Relaxed surfaces of NaTiW3N16Si8 (P-6m2)

Miller indices refer to the conventional cell with roughly a = 5.8 Å, c = 11.1 Å. A slab's termination, or an adsorbate's site, needn't be the most stable one. Unless it was free, the lattice is the bulk crystal's, which may come from another functional.

A (0001) slab with O added as an adsorbate (32 N, 2 Na, 1 O, 16 Si, 2 Ti and 6 W atoms), relaxed in r2SCAN with the first 41 atoms held:
59
Lattice="5.8013 0 0 0 10.0481 0 0 0 26.0771" pbc="T T F"
Na 0 10.034 6.447
N 1.435 0.825 8.279
N 4.366 0.825 8.279
N 0 3.342 8.283
N 2.901 3.344 8.285
N 1.45 5.867 8.297
N 4.351 5.867 8.297
N 0 8.397 8.29
N 2.901 8.383 8.307
Si 2.901 1.682 8.813
Si 1.451 4.189 8.826
Si 4.35 4.189 8.826
Si 0 6.692 8.818
Si 2.901 6.693 8.845
Si 0 1.697 8.881
Si 1.463 9.203 8.899
Si 4.338 9.203 8.899
N 2.901 1.658 10.528
N 1.444 4.181 10.535
N 4.357 4.181 10.535
N 0 6.715 10.536
N 0 1.666 10.566
N 2.901 6.716 10.552
N 1.451 9.213 10.583
N 4.35 9.213 10.583
Ti 0 0 11.818
W 1.446 2.515 11.779
W 4.355 2.515 11.779
W 0 5.02 11.767
Ti 2.901 5.024 11.759
W 1.454 7.539 11.798
W 4.347 7.539 11.798
W 2.901 10.044 11.81
N 0 1.692 13.025
N 2.901 1.691 13.041
N 1.449 4.189 12.994
N 4.352 4.189 12.994
N 0 6.682 13.049
N 2.901 6.69 13.011
N 1.457 9.205 13.042
N 4.345 9.205 13.042
Si 1.441 4.227 14.746
Si 4.356 4.224 14.738
Si 2.895 6.692 14.738
Si 0.001 1.68 14.764
Si 2.901 1.68 14.783
Si 1.434 9.182 14.786
Si 4.376 9.18 14.786
N 2.9 3.363 15.229
N 5.799 3.366 15.24
N 1.452 0.838 15.251
N 4.351 0.837 15.251
N 1.48 5.86 15.334
N 4.312 5.855 15.318
N 0.006 8.388 15.342
N 2.905 8.358 15.283
Si 0.003 6.692 15.943
O 5.69 6.623 17.503
Na 3.521 6.223 17.754

A (0001) slab with O added as an adsorbate (32 N, 2 Na, 1 O, 16 Si, 2 Ti and 6 W atoms), relaxed in r2SCAN with the first 41 atoms held:
59
Lattice="5.8013 0 0 0 10.0481 0 0 0 26.0771" pbc="T T F"
Na 0 10.034 6.447
N 1.435 0.825 8.279
N 4.366 0.825 8.279
N 0 3.342 8.283
N 2.901 3.344 8.285
N 1.45 5.867 8.297
N 4.351 5.867 8.297
N 0 8.397 8.29
N 2.901 8.383 8.307
Si 2.901 1.682 8.813
Si 1.451 4.189 8.826
Si 4.35 4.189 8.826
Si 0 6.692 8.818
Si 2.901 6.693 8.845
Si 0 1.697 8.881
Si 1.463 9.203 8.899
Si 4.338 9.203 8.899
N 2.901 1.658 10.528
N 1.444 4.181 10.535
N 4.357 4.181 10.535
N 0 6.715 10.536
N 0 1.666 10.566
N 2.901 6.716 10.552
N 1.451 9.213 10.583
N 4.35 9.213 10.583
Ti 0 0 11.818
W 1.446 2.515 11.779
W 4.355 2.515 11.779
W 0 5.02 11.767
Ti 2.901 5.024 11.759
W 1.454 7.539 11.798
W 4.347 7.539 11.798
W 2.901 10.044 11.81
N 0 1.692 13.025
N 2.901 1.691 13.041
N 1.449 4.189 12.994
N 4.352 4.189 12.994
N 0 6.682 13.049
N 2.901 6.69 13.011
N 1.457 9.205 13.042
N 4.345 9.205 13.042
Si 1.444 4.227 14.745
Si 4.358 4.227 14.745
Si 2.901 6.69 14.73
Si 0 1.68 14.764
Si 2.901 1.68 14.784
Si 1.428 9.18 14.787
Si 4.373 9.18 14.787
N 0 3.367 15.238
N 2.901 3.362 15.228
N 1.451 0.836 15.25
N 4.35 0.836 15.25
N 1.488 5.859 15.334
N 4.313 5.859 15.334
N 0 8.386 15.344
N 2.901 8.355 15.287
Si 0 6.689 15.962
O 0 6.625 17.525
Na 2.901 6.375 17.654

A (0001) slab (32 N, 2 Na, 16 Si, 2 Ti and 6 W atoms), relaxed in r2SCAN with the first 41 atoms held:
58
Lattice="5.8013 0 0 0 10.0481 0 0 0 26.0771" pbc="T T F"
Na 0 10.034 6.447
N 1.435 0.825 8.279
N 4.366 0.825 8.279
N 0 3.342 8.283
N 2.901 3.344 8.285
N 1.45 5.867 8.297
N 4.351 5.867 8.297
N 0 8.397 8.29
N 2.901 8.383 8.307
Si 2.901 1.682 8.813
Si 1.451 4.189 8.826
Si 4.35 4.189 8.826
Si 0 6.692 8.818
Si 2.901 6.693 8.845
Si 0 1.697 8.881
Si 1.463 9.203 8.899
Si 4.338 9.203 8.899
N 2.901 1.658 10.528
N 1.444 4.181 10.535
N 4.357 4.181 10.535
N 0 6.715 10.536
N 0 1.666 10.566
N 2.901 6.716 10.552
N 1.451 9.213 10.583
N 4.35 9.213 10.583
Ti 0 0 11.818
W 1.446 2.515 11.779
W 4.355 2.515 11.779
W 0 5.02 11.767
Ti 2.901 5.024 11.759
W 1.454 7.539 11.798
W 4.347 7.539 11.798
W 2.901 10.044 11.81
N 0 1.692 13.025
N 2.901 1.691 13.041
N 1.449 4.189 12.994
N 4.352 4.189 12.994
N 0 6.682 13.049
N 2.901 6.69 13.011
N 1.457 9.205 13.042
N 4.345 9.205 13.042
Si 5.799 1.665 14.731
Si 1.435 4.176 14.677
Si 4.362 4.176 14.677
Si 2.898 6.717 14.694
Si 2.899 1.666 14.759
Si 5.799 6.705 14.764
Si 1.447 9.211 14.75
Si 4.347 9.21 14.75
N 1.449 0.841 15.28
N 4.348 0.841 15.28
N 2.899 3.371 15.287
N 5.799 3.355 15.269
N 1.463 5.846 15.296
N 4.334 5.846 15.296
N 2.898 8.362 15.293
N 5.799 8.367 15.291
Na 2.901 5.023 17.128
